Relaxed point defects in BaSiO3 (P212121)

Each is one defect in a periodic cell, named by the atoms that it adds and removes. Nearby atoms may have rearranged, and its site needn't be the most stable one. Unless it was free, the lattice is the bulk crystal's, which may come from another functional.

One interstitial B atom (BBa16O48Si16, net moment 1 μB), relaxed in r2SCAN with the lattice free:
81
Lattice="-9.1872 -5.7148 0.0022 -9.1932 5.7246 0.0077 -0.0025 17.1521 -12.466" pbc="T T T"
O -7.667 15.081 -12.002
O -3.101 15.502 -11.99
O -16.839 15.518 -11.913
O -12.268 15.547 -11.905
Si -10.672 15.42 -11.47
Si -6.092 15.366 -11.515
Si -15.236 15.543 -11.481
Si -1.507 15.5 -11.509
O -14.89 14.088 -10.919
O -10.394 19.794 -10.862
O -5.662 14.01 -10.791
Ba -3.472 12.556 -10.668
O -10.459 14.023 -10.725
Ba -8.14 12.545 -10.593
Ba -12.773 12.561 -10.64
O -10.288 16.681 -10.566
O -5.946 16.653 -10.576
Ba -8.128 18.349 -10.605
O -10.426 10.999 -10.498
O -5.795 10.997 -10.433
O -12.582 8.01 -8.322
O -7.958 8.037 -8.225
Ba -14.829 9.631 -8.224
Ba -10.23 9.639 -8.153
O -12.657 13.705 -8.231
O -8.047 13.756 -8.247
Ba -10.262 15.338 -8.207
Ba -5.662 9.632 -8.136
O -17.226 11.076 -7.662
O -3.421 11.086 -7.558
O -12.546 11.054 -7.545
O -7.978 11.116 -7.503
Si -7.691 6.842 -7.192
Si -12.279 6.903 -7.211
Si -12.297 12.589 -7.145
Si -7.706 12.653 -7.139
O -6.077 6.833 -6.783
O -10.658 6.979 -6.848
O -10.685 12.772 -6.754
O -6.088 12.844 -6.788
O -8.376 7.158 -5.707
O -3.79 7.176 -5.664
O -17.569 7.319 -5.658
O -12.943 7.335 -5.744
Si -9.992 7.372 -5.376
Si -5.418 7.34 -5.344
Si -14.551 7.396 -5.325
Si -0.807 7.355 -5.284
O -10.249 8.925 -5.072
O -5.707 8.905 -5.135
O -10.321 3.127 -4.765
O -5.651 3.154 -4.779
Ba -12.607 4.587 -4.636
Ba -7.959 4.568 -4.623
Ba -3.274 4.568 -4.547
Ba -7.91 10.287 -4.482
O -14.818 6.235 -4.257
O -1.106 6.217 -4.192
O -10.372 6.307 -4.234
O -5.753 6.331 -4.142
O -17.328 3.119 -2.198
O -12.644 3.683 -2.182
O -7.951 3.869 -2.181
Ba -5.755 2.121 -2.084
O -3.434 3.58 -2.088
Ba -10.619 2.043 -2.036
Ba -10.554 7.309 -1.867
Ba -15.118 1.6 -1.775
B -7.993 0.225 -1.44
O -12.612 0.449 -1.148
O -3.689 0.447 -1.066
Si -8.403 -1.649 -0.958
Si -12.911 -1.109 -0.884
Si -13.052 4.58 -0.914
O -8.207 6.233 -0.874
O -8.105 1.334 -0.805
Si -8.364 4.633 -0.839
O -5.422 -1.566 -0.554
O -9.991 -1.759 -0.526
O -14.534 -1.251 -0.5
O -9.968 4.295 -0.523
